Relaxed structures from a DFT study of the aqueous cleavage of the Si-Si bond of SiH3-SiH3 (a cluster model of silicon) by acid hydrolysis with H3O⁺; 3 further explicit waters

They can include metastable forms and fragments. Learned potentials proposed many of the starting structures.

The reactants' complex (15 H, 4 O and 2 Si atoms, charge +1, singlet), relaxed in B3LYP-D4 in a continuum of water:
21
pbc="F F F"
Si -0.634 -1.68 0.994
Si -2.584 -0.378 0.865
O 2.967 -0.706 -0.689
O -0.755 0.423 -2.295
O 0.561 2.095 1.382
O 1.283 1.228 -0.937
H 0.015 -1.79 -0.338
H -0.962 -3.049 1.473
H 0.335 -1.067 1.943
H -2.254 1.045 0.597
H -3.329 -0.451 2.151
H -3.47 -0.876 -0.219
H 0.479 0.892 -1.471
H 3.88 -0.389 -0.597
H 2.805 -1.244 0.103
H -0.725 0.739 -3.213
H -0.787 -0.545 -2.363
H 0.637 1.406 2.062
H -0.379 2.341 1.383
H 1.946 0.46 -0.815
H 0.971 1.546 -0.016

The products' complex (15 H, 4 O and 2 Si atoms, charge +1, singlet), relaxed in B3LYP-D4 in a continuum of water:
21
pbc="F F F"
Si -1.455 1.014 -2.108
Si 1.871 -1.29 -1.049
O -1.561 -1.315 1.08
O -1.06 0.56 -0.555
O -0.048 -0.345 2.797
O 0.594 1.775 1.158
H -2.329 2.211 -2.092
H -0.227 1.314 -2.881
H -2.174 -0.138 -2.692
H 1.333 -1.82 0.227
H 2.17 0.155 -0.903
H 0.878 -1.489 -2.132
H 3.12 -2.016 -1.391
H -1.231 -2.172 0.754
H -0.905 -0.98 1.856
H -1.43 -0.624 0.328
H -0.45 1.109 0.011
H 0.293 0.443 2.306
H 0.729 -0.894 2.99
H 0.377 2.668 1.471
H 1.506 1.832 0.826
